Relaxed structures from a DFT study of an adlayer of OH on Si-terminated tetragonal MoSi2(112)

They can include metastable forms and reference structures, such as a clean host or a free molecule. Learned potentials proposed many of the starting structures, and made any amorphous part.

A slab (H14Mo24O14Si60), relaxed in rev-vdW-DF2 with the first 48 atoms held:
112
Lattice="12.8556 0 0 -3.222 9.6417 0 0 0 25" pbc="T T F"
Si 3.178 3.18 6
Si 9.606 3.18 6
Si -0.039 6.394 6
Si 6.389 6.394 6
Si 3.172 9.608 6
Si 9.6 9.608 6
Si 5.609 2.397 6.673
Si 12.036 2.397 6.673
Si 2.392 5.611 6.673
Si 8.82 5.611 6.673
Si -0.825 8.825 6.673
Si 5.603 8.825 6.673
Mo 1.581 1.583 7.321
Mo 8.009 1.583 7.321
Mo 4.793 4.797 7.321
Mo 11.22 4.797 7.321
Mo 1.576 8.011 7.321
Mo 8.004 8.011 7.321
Si 3.982 0.769 7.968
Si 10.41 0.769 7.968
Si 0.765 3.983 7.968
Si 7.193 3.983 7.968
Si 3.977 7.197 7.968
Si 10.404 7.197 7.968
Si 3.196 3.199 8.641
Si 9.624 3.199 8.641
Si -0.02 6.413 8.641
Si 6.407 6.413 8.641
Si 3.191 9.627 8.641
Si 9.619 9.627 8.641
Mo 5.597 2.385 9.289
Mo 12.024 2.385 9.289
Mo 2.38 5.599 9.289
Mo 8.808 5.599 9.289
Mo -0.836 8.813 9.289
Mo 5.591 8.813 9.289
Si 1.57 1.571 9.937
Si 7.997 1.571 9.937
Si 4.781 4.785 9.937
Si 11.209 4.785 9.937
Si 1.564 7.999 9.937
Si 7.992 7.999 9.937
Si 4 0.787 10.609
Si 10.428 0.787 10.609
Si 0.784 4.001 10.609
Si 7.212 4.001 10.609
Si 3.995 7.215 10.609
Si 10.423 7.215 10.609
Mo 3.18 3.181 11.23
Mo 9.611 3.175 11.225
Mo -0.039 6.393 11.215
Mo 3.175 9.626 11.236
Mo 6.416 6.411 11.291
Mo 9.611 9.62 11.251
Si 12.02 2.344 11.899
Si 5.583 2.389 11.867
Si 2.299 5.628 11.932
Si 8.803 5.58 11.906
Si -0.835 8.78 12.022
Si 5.598 8.818 11.982
Si 11.236 4.795 12.503
Si 8.043 8.022 12.494
Si 8.036 1.6 12.644
Si 1.624 1.652 12.567
Si 4.716 4.709 12.62
Si 1.593 8.053 12.55
Mo 7.195 3.989 13.121
Mo 4.007 7.208 13.144
Mo 4.022 0.841 13.158
Mo 10.472 0.803 13.199
Mo 0.749 3.997 13.165
Mo 10.435 7.196 13.222
Si 3.091 9.539 13.781
Si 6.23 6.108 13.86
Si 2.99 2.973 14.221
Si 9.37 2.994 14.234
Si 9.147 9.119 14.291
Si 5.695 2.44 14.449
Si 11.943 2.53 14.434
Si 2.735 5.399 14.419
Si 9.156 5.382 14.451
Si -0.485 5.661 14.578
O 3.038 0.062 15.011
Si -1.036 8.223 15.039
O 0.419 7.208 15.072
Si 5.178 8.232 15.111
O 6.143 9.638 15.099
O 6.597 7.089 15.297
H 2.733 0.837 15.572
H 9.012 0.811 15.568
H 1.088 7.113 15.798
O 2.714 2.543 15.9
O 8.977 2.506 15.889
H 7.398 6.929 15.876
O 9.056 9.165 15.99
O 5.569 2.346 16.137
O 11.842 2.405 16.133
O 2.522 5.709 16.093
O 8.78 5.661 16.1
O -0.852 5.192 16.168
H 11.925 0.372 16.337
H 3.572 2.537 16.385
H 9.825 2.483 16.391
H -0.724 3.253 16.543
H 8.451 4.848 16.532
H 6.384 2.613 16.599
H 2.133 4.95 16.574
O -1.451 8.032 16.643
O 4.555 8.25 16.644
H -1.284 5.911 16.681
H 3.855 7.583 16.773
H -2.38 8.33 16.781

A slab (H14Mo24O14Si60), relaxed in rev-vdW-DF2 with the first 48 atoms held:
112
Lattice="12.8556 0 0 -3.222 9.6417 0 0 0 25" pbc="T T F"
Si 3.178 3.18 6
Si 9.606 3.18 6
Si -0.039 6.394 6
Si 6.389 6.394 6
Si 3.172 9.608 6
Si 9.6 9.608 6
Si 5.609 2.397 6.673
Si 12.036 2.397 6.673
Si 2.392 5.611 6.673
Si 8.82 5.611 6.673
Si -0.825 8.825 6.673
Si 5.603 8.825 6.673
Mo 1.581 1.583 7.321
Mo 8.009 1.583 7.321
Mo 4.793 4.797 7.321
Mo 11.22 4.797 7.321
Mo 1.576 8.011 7.321
Mo 8.004 8.011 7.321
Si 3.982 0.769 7.968
Si 10.41 0.769 7.968
Si 0.765 3.983 7.968
Si 7.193 3.983 7.968
Si 3.977 7.197 7.968
Si 10.404 7.197 7.968
Si 3.196 3.199 8.641
Si 9.624 3.199 8.641
Si -0.02 6.413 8.641
Si 6.407 6.413 8.641
Si 3.191 9.627 8.641
Si 9.619 9.627 8.641
Mo 5.597 2.385 9.289
Mo 12.024 2.385 9.289
Mo 2.38 5.599 9.289
Mo 8.808 5.599 9.289
Mo -0.836 8.813 9.289
Mo 5.591 8.813 9.289
Si 1.57 1.571 9.937
Si 7.997 1.571 9.937
Si 4.781 4.785 9.937
Si 11.209 4.785 9.937
Si 1.564 7.999 9.937
Si 7.992 7.999 9.937
Si 4 0.787 10.609
Si 10.428 0.787 10.609
Si 0.784 4.001 10.609
Si 7.212 4.001 10.609
Si 3.995 7.215 10.609
Si 10.423 7.215 10.609
Mo 3.178 3.183 11.229
Mo 9.609 3.183 11.223
Mo -0.032 6.391 11.213
Mo 6.393 6.393 11.214
Mo 3.191 9.624 11.256
Mo 9.618 9.624 11.258
Si 5.562 2.401 11.877
Si 11.983 2.404 11.906
Si 2.322 5.616 11.911
Si 8.749 5.611 11.925
Si -0.784 8.746 12.012
Si 5.647 8.752 12.01
Si 4.791 4.788 12.529
Si 11.239 4.798 12.512
Si 1.599 1.62 12.639
Si 8.027 1.62 12.627
Si 1.63 8.041 12.569
Si 8.061 8.038 12.567
Mo 7.178 4.018 13.139
Mo 4.02 0.818 13.153
Mo 10.448 0.82 13.171
Mo 0.768 4.015 13.157
Mo 4.016 7.187 13.199
Mo 10.446 7.176 13.197
Si 3.129 9.536 13.809
Si 9.553 9.524 13.805
Si 3.044 2.959 14.182
Si 9.392 2.912 14.254
Si 5.83 2.27 14.425
Si 2.63 5.404 14.399
Si 9.083 5.357 14.413
Si -0.555 2.268 14.496
Si -0.531 5.632 14.587
Si 5.888 5.652 14.565
O 3.064 0.03 15.041
O 9.547 0.014 15.046
Si -1.123 8.255 15.046
Si 5.33 8.273 15.047
O 0.3 7.172 15.201
O 6.727 7.152 15.182
H 2.724 0.809 15.564
H 9.257 0.806 15.607
O 8.962 2.409 15.87
O 2.797 2.588 15.876
H 7.428 7.05 15.874
H 0.931 7.095 15.956
O 5.788 2.387 16.117
H 8.007 2.464 16.089
O -0.976 5.054 16.118
O 5.423 5.061 16.102
O 2.531 5.597 16.11
O 8.899 5.693 16.098
O -0.67 2.235 16.151
H 3.667 2.455 16.317
H 5.725 3.361 16.333
H 4.575 5.416 16.447
H -0.701 3.154 16.503
H 2.172 4.787 16.533
H 8.54 4.943 16.613
H -1.677 5.563 16.572
O -1.658 8.246 16.623
O 4.763 8.331 16.611
H 3.883 7.939 16.73
H -2.612 8.098 16.729

A slab (H14Mo24O14Si60), relaxed in rev-vdW-DF2 with the first 48 atoms held:
112
Lattice="12.8556 0 0 -3.222 9.6417 0 0 0 25" pbc="T T F"
Si 3.178 3.18 6
Si 9.606 3.18 6
Si -0.039 6.394 6
Si 6.389 6.394 6
Si 3.172 9.608 6
Si 9.6 9.608 6
Si 5.609 2.397 6.673
Si 12.036 2.397 6.673
Si 2.392 5.611 6.673
Si 8.82 5.611 6.673
Si -0.825 8.825 6.673
Si 5.603 8.825 6.673
Mo 1.581 1.583 7.321
Mo 8.009 1.583 7.321
Mo 4.793 4.797 7.321
Mo 11.22 4.797 7.321
Mo 1.576 8.011 7.321
Mo 8.004 8.011 7.321
Si 3.982 0.769 7.968
Si 10.41 0.769 7.968
Si 0.765 3.983 7.968
Si 7.193 3.983 7.968
Si 3.977 7.197 7.968
Si 10.404 7.197 7.968
Si 3.196 3.199 8.641
Si 9.624 3.199 8.641
Si -0.02 6.413 8.641
Si 6.407 6.413 8.641
Si 3.191 9.627 8.641
Si 9.619 9.627 8.641
Mo 5.597 2.385 9.289
Mo 12.024 2.385 9.289
Mo 2.38 5.599 9.289
Mo 8.808 5.599 9.289
Mo -0.836 8.813 9.289
Mo 5.591 8.813 9.289
Si 1.57 1.571 9.937
Si 7.997 1.571 9.937
Si 4.781 4.785 9.937
Si 11.209 4.785 9.937
Si 1.564 7.999 9.937
Si 7.992 7.999 9.937
Si 4 0.787 10.609
Si 10.428 0.787 10.609
Si 0.784 4.001 10.609
Si 7.212 4.001 10.609
Si 3.995 7.215 10.609
Si 10.423 7.215 10.609
Mo 3.179 3.178 11.233
Mo 9.611 3.175 11.224
Mo -0.04 6.399 11.216
Mo 9.608 9.616 11.25
Mo 6.413 6.41 11.292
Mo 3.18 9.63 11.258
Si 12.023 2.341 11.893
Si 5.586 2.37 11.901
Si 2.297 5.621 11.933
Si 8.801 5.579 11.91
Si -0.849 8.787 12.026
Si 5.594 8.82 11.989
Si 11.232 4.798 12.495
Si 1.575 8.033 12.529
Si 8.042 8.02 12.492
Si 1.615 1.637 12.554
Si 8.05 1.623 12.622
Si 4.725 4.736 12.555
Mo 7.185 3.994 13.125
Mo 4.006 7.2 13.146
Mo 4.014 0.837 13.178
Mo 10.477 0.798 13.196
Mo 0.743 3.996 13.153
Mo 10.431 7.188 13.229
Si 3.008 9.472 13.8
Si 6.223 6.112 13.864
Si 2.924 2.968 14.22
Si 9.364 2.981 14.241
Si 9.137 9.107 14.296
Si 11.935 2.536 14.414
Si 2.757 5.386 14.434
Si 5.507 2.712 14.509
Si 9.135 5.374 14.462
Si -0.49 5.657 14.565
O 3.06 0.036 15.026
Si -1.033 8.212 15.045
O 9.34 0.003 15.092
O 0.414 7.187 15.075
Si 5.181 8.227 15.115
O 6.608 7.097 15.289
H 2.743 0.821 15.576
H 9.009 0.825 15.575
H 1.108 7.084 15.778
O 2.548 2.427 15.875
O 9.018 2.475 15.884
H 7.394 6.9 15.88
O 9.033 9.137 15.996
H 1.597 2.537 16.079
O 11.954 2.466 16.125
O 8.73 5.636 16.107
O 2.533 5.77 16.099
O 5.505 2.684 16.176
O -0.86 5.179 16.163
H 11.828 0.301 16.352
H 9.857 2.481 16.397
H -0.809 3.399 16.459
H 8.328 4.836 16.507
H 4.685 2.354 16.591
O -1.458 8.024 16.648
O 4.554 8.221 16.642
H 2.18 5.045 16.651
H -1.3 5.89 16.681
H 3.862 7.543 16.762
H -2.392 8.308 16.783

A slab (H16Mo24O16Si60), relaxed in rev-vdW-DF2 with the first 48 atoms held:
116
Lattice="12.8556 0 0 -3.222 9.6417 0 0 0 25" pbc="T T F"
Si 3.178 3.18 6
Si 9.606 3.18 6
Si -0.039 6.394 6
Si 6.389 6.394 6
Si 3.172 9.608 6
Si 9.6 9.608 6
Si 5.609 2.397 6.673
Si 12.036 2.397 6.673
Si 2.392 5.611 6.673
Si 8.82 5.611 6.673
Si -0.825 8.825 6.673
Si 5.603 8.825 6.673
Mo 1.581 1.583 7.321
Mo 8.009 1.583 7.321
Mo 4.793 4.797 7.321
Mo 11.22 4.797 7.321
Mo 1.576 8.011 7.321
Mo 8.004 8.011 7.321
Si 3.982 0.769 7.968
Si 10.41 0.769 7.968
Si 0.765 3.983 7.968
Si 7.193 3.983 7.968
Si 3.977 7.197 7.968
Si 10.404 7.197 7.968
Si 3.196 3.199 8.641
Si 9.624 3.199 8.641
Si -0.02 6.413 8.641
Si 6.407 6.413 8.641
Si 3.191 9.627 8.641
Si 9.619 9.627 8.641
Mo 5.597 2.385 9.289
Mo 12.024 2.385 9.289
Mo 2.38 5.599 9.289
Mo 8.808 5.599 9.289
Mo -0.836 8.813 9.289
Mo 5.591 8.813 9.289
Si 1.57 1.571 9.937
Si 7.997 1.571 9.937
Si 4.781 4.785 9.937
Si 11.209 4.785 9.937
Si 1.564 7.999 9.937
Si 7.992 7.999 9.937
Si 4 0.787 10.609
Si 10.428 0.787 10.609
Si 0.784 4.001 10.609
Si 7.212 4.001 10.609
Si 3.995 7.215 10.609
Si 10.423 7.215 10.609
Mo 3.179 3.183 11.219
Mo 9.607 3.183 11.219
Mo -0.039 6.392 11.216
Mo 6.389 6.392 11.217
Mo 3.183 9.619 11.248
Mo 9.611 9.619 11.248
Si 5.594 2.358 11.885
Si 12.022 2.357 11.884
Si 2.312 5.603 11.937
Si 8.74 5.603 11.937
Si -0.843 8.775 12.029
Si 5.584 8.775 12.029
Si 1.636 1.636 12.543
Si 8.064 1.636 12.543
Si 4.787 4.801 12.503
Si 11.214 4.801 12.503
Si 1.598 8.023 12.478
Si 8.025 8.023 12.477
Mo 4.064 0.817 13.177
Mo 10.491 0.817 13.177
Mo 0.743 3.992 13.155
Mo 7.172 3.992 13.156
Mo 3.993 7.188 13.219
Mo 10.42 7.189 13.219
Si 2.91 2.952 14.212
Si 9.339 2.951 14.212
Si 2.707 9.101 14.281
Si 9.135 9.102 14.28
Si 5.543 2.505 14.417
Si 11.971 2.505 14.417
Si 2.705 5.371 14.454
Si 9.134 5.371 14.454
Si -0.489 5.652 14.583
Si 5.939 5.652 14.583
O 2.964 0.055 15.012
O 9.391 0.056 15.012
O 0.377 7.194 15.12
O 6.805 7.195 15.12
Si -1.079 8.207 15.058
Si 5.349 8.207 15.058
H 2.631 0.843 15.546
H 9.06 0.842 15.549
O 2.592 2.483 15.873
O 9.022 2.484 15.874
H 1.033 7.125 15.862
H 7.459 7.13 15.863
O 2.561 9.122 15.98
O 8.992 9.126 15.979
O 5.422 2.395 16.113
O 11.851 2.394 16.113
O 2.42 5.605 16.113
O 8.851 5.604 16.113
O -0.878 5.148 16.157
O 5.55 5.148 16.156
H 5.428 0.325 16.329
H 11.864 0.332 16.328
H 3.455 2.483 16.352
H 9.886 2.485 16.353
H -0.734 3.253 16.517
H 5.691 3.254 16.518
H 2.005 4.826 16.535
H 8.436 4.823 16.534
H -1.343 5.839 16.677
H 5.085 5.839 16.677
O -1.507 8.019 16.658
O 4.922 8.02 16.657
H -2.439 8.307 16.79
H 3.989 8.305 16.791

A slab (H16Mo24O16Si60), relaxed in rev-vdW-DF2 with the first 48 atoms held:
116
Lattice="12.8556 0 0 -3.222 9.6417 0 0 0 25" pbc="T T F"
Si 3.178 3.18 6
Si 9.606 3.18 6
Si -0.039 6.394 6
Si 6.389 6.394 6
Si 3.172 9.608 6
Si 9.6 9.608 6
Si 5.609 2.397 6.673
Si 12.036 2.397 6.673
Si 2.392 5.611 6.673
Si 8.82 5.611 6.673
Si -0.825 8.825 6.673
Si 5.603 8.825 6.673
Mo 1.581 1.583 7.321
Mo 8.009 1.583 7.321
Mo 4.793 4.797 7.321
Mo 11.22 4.797 7.321
Mo 1.576 8.011 7.321
Mo 8.004 8.011 7.321
Si 3.982 0.769 7.968
Si 10.41 0.769 7.968
Si 0.765 3.983 7.968
Si 7.193 3.983 7.968
Si 3.977 7.197 7.968
Si 10.404 7.197 7.968
Si 3.196 3.199 8.641
Si 9.624 3.199 8.641
Si -0.02 6.413 8.641
Si 6.407 6.413 8.641
Si 3.191 9.627 8.641
Si 9.619 9.627 8.641
Mo 5.597 2.385 9.289
Mo 12.024 2.385 9.289
Mo 2.38 5.599 9.289
Mo 8.808 5.599 9.289
Mo -0.836 8.813 9.289
Mo 5.591 8.813 9.289
Si 1.57 1.571 9.937
Si 7.997 1.571 9.937
Si 4.781 4.785 9.937
Si 11.209 4.785 9.937
Si 1.564 7.999 9.937
Si 7.992 7.999 9.937
Si 4 0.787 10.609
Si 10.428 0.787 10.609
Si 0.784 4.001 10.609
Si 7.212 4.001 10.609
Si 3.995 7.215 10.609
Si 10.423 7.215 10.609
Mo 3.193 3.195 11.246
Mo 9.61 3.185 11.236
Mo -0.046 6.394 11.224
Mo 6.389 6.384 11.212
Mo 3.179 9.624 11.244
Mo 9.605 9.612 11.261
Si 5.616 2.356 11.879
Si 2.312 5.631 11.921
Si 8.759 5.597 11.887
Si 12.003 2.359 11.969
Si 5.591 8.747 12.043
Si -0.854 8.778 12.038
Si 1.638 1.623 12.489
Si 8.036 1.58 12.491
Si 11.24 4.8 12.493
Si 1.583 8.032 12.481
Si 8.003 8.012 12.497
Si 4.796 4.837 12.574
Mo 4.048 0.824 13.159
Mo 10.469 0.809 13.204
Mo 0.773 3.99 13.174
Mo 7.209 4.008 13.176
Mo 3.951 7.207 13.198
Mo 10.409 7.183 13.235
Si 3.143 3.148 13.803
Si 9.186 2.789 14.189
Si 2.722 9.146 14.248
Si 9.249 9.202 14.2
Si 5.529 2.558 14.444
Si 8.955 5.486 14.422
Si 2.657 5.434 14.484
Si -0.61 2.301 14.578
Si -0.53 5.607 14.568
Si 6.046 5.663 14.666
O 2.955 0.04 15.043
O 9.4 0.003 15.085
O 0.471 0.891 15.067
Si -1.103 8.12 15.084
Si 5.35 8.129 15.054
H 1.463 0.921 15.182
O 0.351 7.131 15.194
O 6.75 7.16 15.163
H 9.014 0.763 15.599
H 3.529 0.135 15.833
H 7.917 7.914 15.827
O 9.056 2.525 15.891
H 0.938 6.947 15.975
O 8.61 8.655 16.026
O 2.553 9.252 15.963
O 5.471 2.301 16.116
O -1.037 5.148 16.12
O 9.049 5.412 16.111
O 2.391 5.632 16.149
H 9.997 2.47 16.236
O 11.726 2.567 16.169
O 5.582 5.077 16.192
H 5.682 0.551 16.273
H -1.023 3.544 16.379
H 10.927 5.476 16.386
H 8.083 9.396 16.399
H 8.684 4.57 16.463
H 3.117 6.155 16.547
H 5.66 3.14 16.596
O 4.801 7.969 16.639
O -1.528 8.139 16.689
H 3.923 8.415 16.727
H 5.417 5.815 16.815
H -2.489 8.2 16.846

A slab (H16Mo24O16Si60), relaxed in rev-vdW-DF2 with the first 48 atoms held:
116
Lattice="12.8556 0 0 -3.222 9.6417 0 0 0 25" pbc="T T F"
Si 3.178 3.18 6
Si 9.606 3.18 6
Si -0.039 6.394 6
Si 6.389 6.394 6
Si 3.172 9.608 6
Si 9.6 9.608 6
Si 5.609 2.397 6.673
Si 12.036 2.397 6.673
Si 2.392 5.611 6.673
Si 8.82 5.611 6.673
Si -0.825 8.825 6.673
Si 5.603 8.825 6.673
Mo 1.581 1.583 7.321
Mo 8.009 1.583 7.321
Mo 4.793 4.797 7.321
Mo 11.22 4.797 7.321
Mo 1.576 8.011 7.321
Mo 8.004 8.011 7.321
Si 3.982 0.769 7.968
Si 10.41 0.769 7.968
Si 0.765 3.983 7.968
Si 7.193 3.983 7.968
Si 3.977 7.197 7.968
Si 10.404 7.197 7.968
Si 3.196 3.199 8.641
Si 9.624 3.199 8.641
Si -0.02 6.413 8.641
Si 6.407 6.413 8.641
Si 3.191 9.627 8.641
Si 9.619 9.627 8.641
Mo 5.597 2.385 9.289
Mo 12.024 2.385 9.289
Mo 2.38 5.599 9.289
Mo 8.808 5.599 9.289
Mo -0.836 8.813 9.289
Mo 5.591 8.813 9.289
Si 1.57 1.571 9.937
Si 7.997 1.571 9.937
Si 4.781 4.785 9.937
Si 11.209 4.785 9.937
Si 1.564 7.999 9.937
Si 7.992 7.999 9.937
Si 4 0.787 10.609
Si 10.428 0.787 10.609
Si 0.784 4.001 10.609
Si 7.212 4.001 10.609
Si 3.995 7.215 10.609
Si 10.423 7.215 10.609
Mo 3.179 3.183 11.219
Mo 9.607 3.183 11.219
Mo -0.039 6.392 11.217
Mo 6.389 6.392 11.217
Mo 3.183 9.619 11.248
Mo 9.611 9.619 11.248
Si 5.594 2.358 11.884
Si 12.022 2.358 11.884
Si 2.312 5.603 11.937
Si 8.74 5.603 11.937
Si -0.843 8.775 12.028
Si 5.585 8.775 12.028
Si 1.636 1.636 12.543
Si 8.064 1.635 12.543
Si 4.786 4.801 12.504
Si 11.214 4.801 12.504
Si 1.598 8.023 12.477
Si 8.026 8.023 12.477
Mo 4.064 0.817 13.176
Mo 10.492 0.817 13.177
Mo 0.744 3.992 13.156
Mo 7.171 3.992 13.156
Mo 3.993 7.189 13.219
Mo 10.421 7.189 13.219
Si 2.911 2.952 14.211
Si 9.338 2.951 14.211
Si 2.708 9.103 14.279
Si 9.136 9.103 14.28
Si 5.543 2.506 14.417
Si 11.972 2.505 14.417
Si 2.704 5.372 14.454
Si 9.132 5.371 14.454
Si -0.489 5.653 14.582
Si 5.939 5.652 14.583
O 2.964 0.057 15.011
O 9.392 0.056 15.011
O 0.378 7.195 15.119
O 6.806 7.195 15.12
Si -1.078 8.208 15.057
Si 5.35 8.207 15.057
H 2.631 0.845 15.546
H 9.059 0.844 15.546
O 2.594 2.482 15.872
O 9.021 2.481 15.872
H 1.031 7.132 15.863
H 7.46 7.132 15.863
O 2.565 9.124 15.978
O 8.992 9.123 15.979
O 5.423 2.396 16.113
O 11.85 2.396 16.113
O 2.423 5.605 16.113
O 8.851 5.603 16.113
O -0.878 5.149 16.155
O 5.55 5.148 16.156
H 5.435 0.329 16.329
H 11.86 0.328 16.329
H 9.885 2.482 16.35
H 3.458 2.483 16.35
H -0.736 3.256 16.517
H 5.693 3.255 16.517
H 2.007 4.826 16.534
H 8.435 4.824 16.534
H -1.346 5.839 16.676
H 5.082 5.838 16.677
O -1.505 8.022 16.657
O 4.923 8.022 16.656
H -2.438 8.309 16.791
H 3.99 8.309 16.79

A slab (H18Mo24O18Si60), relaxed in rev-vdW-DF2 with the first 48 atoms held:
120
Lattice="12.8556 0 0 -3.222 9.6417 0 0 0 25" pbc="T T F"
Si 3.178 3.18 6
Si 9.606 3.18 6
Si -0.039 6.394 6
Si 6.389 6.394 6
Si 3.172 9.608 6
Si 9.6 9.608 6
Si 5.609 2.397 6.673
Si 12.036 2.397 6.673
Si 2.392 5.611 6.673
Si 8.82 5.611 6.673
Si -0.825 8.825 6.673
Si 5.603 8.825 6.673
Mo 1.581 1.583 7.321
Mo 8.009 1.583 7.321
Mo 4.793 4.797 7.321
Mo 11.22 4.797 7.321
Mo 1.576 8.011 7.321
Mo 8.004 8.011 7.321
Si 3.982 0.769 7.968
Si 10.41 0.769 7.968
Si 0.765 3.983 7.968
Si 7.193 3.983 7.968
Si 3.977 7.197 7.968
Si 10.404 7.197 7.968
Si 3.196 3.199 8.641
Si 9.624 3.199 8.641
Si -0.02 6.413 8.641
Si 6.407 6.413 8.641
Si 3.191 9.627 8.641
Si 9.619 9.627 8.641
Mo 5.597 2.385 9.289
Mo 12.024 2.385 9.289
Mo 2.38 5.599 9.289
Mo 8.808 5.599 9.289
Mo -0.836 8.813 9.289
Mo 5.591 8.813 9.289
Si 1.57 1.571 9.937
Si 7.997 1.571 9.937
Si 4.781 4.785 9.937
Si 11.209 4.785 9.937
Si 1.564 7.999 9.937
Si 7.992 7.999 9.937
Si 4 0.787 10.609
Si 10.428 0.787 10.609
Si 0.784 4.001 10.609
Si 7.212 4.001 10.609
Si 3.995 7.215 10.609
Si 10.423 7.215 10.609
Mo 3.186 3.194 11.239
Mo 9.605 3.177 11.238
Mo -0.044 6.393 11.232
Mo 6.391 6.382 11.214
Mo 3.182 9.623 11.249
Mo 9.593 9.603 11.245
Si 5.6 2.364 11.866
Si 2.316 5.607 11.916
Si 8.763 5.599 11.874
Si 5.586 8.735 12.035
Si -0.869 8.809 12.027
Si 12.022 2.333 12.053
Si 1.635 1.63 12.544
Si 8.027 1.572 12.481
Si 11.239 4.767 12.475
Si 1.575 8.029 12.477
Si 7.997 8.031 12.481
Si 4.794 4.833 12.551
Mo 4.049 0.832 13.144
Mo 10.422 0.799 13.249
Mo 0.795 4.042 13.193
Mo 7.214 4.012 13.179
Mo 3.947 7.19 13.178
Mo 10.426 7.178 13.215
Si 3.095 3.106 13.967
Si 9.103 2.747 14.245
Si 2.779 9.201 14.151
Si 9.235 9.04 14.275
Si 5.49 2.6 14.402
Si 8.974 5.473 14.392
Si -0.526 5.861 14.372
Si 2.638 5.468 14.472
Si 6.026 5.627 14.665
Si 12.014 1.767 14.935
O 0.472 0.698 14.974
O 3.128 0.052 15.067
O 0.032 3.177 15.096
O 0.374 7.227 15.149
Si 5.289 8.071 15.055
Si -1.088 8.269 15.084
O 6.09 9.594 15.09
O 6.698 7.123 15.201
H 8.891 0.671 15.62
H -0.433 3.933 15.64
H 0.706 9.505 15.624
H 2.246 1.68 15.834
O 8.891 2.532 15.949
O 2.65 2.579 15.924
O -0.968 5.22 15.926
H 0.958 6.935 15.905
H 7.827 7.838 15.868
O 2.554 9.314 15.893
O 8.588 8.521 16.042
O 5.392 2.36 16.117
O 9.141 5.351 16.08
O 2.364 5.74 16.135
H 5.747 0.616 16.205
O 5.555 5.043 16.199
H 10.932 5.308 16.168
H 3.566 2.426 16.287
H 9.739 2.272 16.398
H 8.758 4.509 16.42
O 11.37 1.595 16.544
H 3.092 6.284 16.503
H 8.187 9.333 16.456
H 5.679 3.201 16.554
O 4.704 7.911 16.633
O -1.507 8.236 16.686
H 3.847 8.399 16.704
H 5.368 5.779 16.817
H -2.458 8.092 16.841
H 11.984 1.9 17.238

A slab (H18Mo24O18Si60), relaxed in rev-vdW-DF2 with the first 48 atoms held:
120
Lattice="12.8556 0 0 -3.222 9.6417 0 0 0 25" pbc="T T F"
Si 3.178 3.18 6
Si 9.606 3.18 6
Si -0.039 6.394 6
Si 6.389 6.394 6
Si 3.172 9.608 6
Si 9.6 9.608 6
Si 5.609 2.397 6.673
Si 12.036 2.397 6.673
Si 2.392 5.611 6.673
Si 8.82 5.611 6.673
Si -0.825 8.825 6.673
Si 5.603 8.825 6.673
Mo 1.581 1.583 7.321
Mo 8.009 1.583 7.321
Mo 4.793 4.797 7.321
Mo 11.22 4.797 7.321
Mo 1.576 8.011 7.321
Mo 8.004 8.011 7.321
Si 3.982 0.769 7.968
Si 10.41 0.769 7.968
Si 0.765 3.983 7.968
Si 7.193 3.983 7.968
Si 3.977 7.197 7.968
Si 10.404 7.197 7.968
Si 3.196 3.199 8.641
Si 9.624 3.199 8.641
Si -0.02 6.413 8.641
Si 6.407 6.413 8.641
Si 3.191 9.627 8.641
Si 9.619 9.627 8.641
Mo 5.597 2.385 9.289
Mo 12.024 2.385 9.289
Mo 2.38 5.599 9.289
Mo 8.808 5.599 9.289
Mo -0.836 8.813 9.289
Mo 5.591 8.813 9.289
Si 1.57 1.571 9.937
Si 7.997 1.571 9.937
Si 4.781 4.785 9.937
Si 11.209 4.785 9.937
Si 1.564 7.999 9.937
Si 7.992 7.999 9.937
Si 4 0.787 10.609
Si 10.428 0.787 10.609
Si 0.784 4.001 10.609
Si 7.212 4.001 10.609
Si 3.995 7.215 10.609
Si 10.423 7.215 10.609
Mo 9.61 3.163 11.237
Mo -0.045 6.386 11.232
Mo 6.383 6.381 11.217
Mo 3.17 9.627 11.21
Mo 3.195 3.199 11.253
Mo 9.605 9.612 11.275
Si 5.589 2.394 11.846
Si 2.323 5.586 11.895
Si 8.746 5.596 11.928
Si 12.011 2.338 12.042
Si -0.853 8.788 12.006
Si 5.552 8.755 12.035
Si 1.564 8.05 12.431
Si 1.633 1.632 12.495
Si 8.069 1.569 12.519
Si 11.242 4.741 12.514
Si 7.989 7.985 12.456
Si 4.835 4.871 12.636
Mo 3.862 7.231 13.146
Mo 4.086 0.839 13.168
Mo 7.221 3.928 13.154
Mo 0.816 4.046 13.228
Mo -2.402 7.19 13.225
Mo 10.464 0.748 13.259
Si 2.99 2.943 14.048
Si 5.831 2.225 14.331
Si 9.294 2.848 14.261
Si 2.66 9.03 14.293
Si 9.128 8.956 14.289
Si 9.291 5.215 14.408
Si 2.62 5.526 14.43
Si -0.49 5.879 14.412
Si 6.333 5.273 14.915
O 3.054 0.129 15.004
Si 11.844 1.818 15.013
Si -1.056 8.321 15.002
O 6.113 9.448 15.045
O -0.002 3.149 15.144
Si 5.255 7.916 15.068
O 0.329 0.655 15.246
O 6.622 6.896 15.217
O 0.375 7.308 15.168
H 8.871 0.536 15.521
H 2.817 0.916 15.566
O 2.923 2.627 15.744
H -0.422 3.948 15.673
H 7.799 7.622 15.844
O 8.751 2.427 15.91
O 6.039 2.072 16.022
O -0.88 5.259 16
H 0.97 7.255 15.954
O 8.458 8.394 16.044
O 2.425 9.013 15.988
H 0.732 0.346 16.108
O 9.24 5.41 16.139
O 2.494 5.512 16.123
H 6.997 2.248 16.232
H 2.422 3.301 16.246
H 11.015 5.317 16.244
H 5.474 0.281 16.326
O 5.622 4.846 16.345
H 5.501 3.875 16.446
H 7.882 9.112 16.404
H 9.534 2.216 16.478
H 3.272 5.936 16.55
O 11.216 1.695 16.615
H 8.854 4.618 16.57
O -1.587 8.483 16.609
O 4.724 7.883 16.65
H 3.831 8.301 16.708
H -2.324 7.885 16.836
H 11.793 2.047 17.316
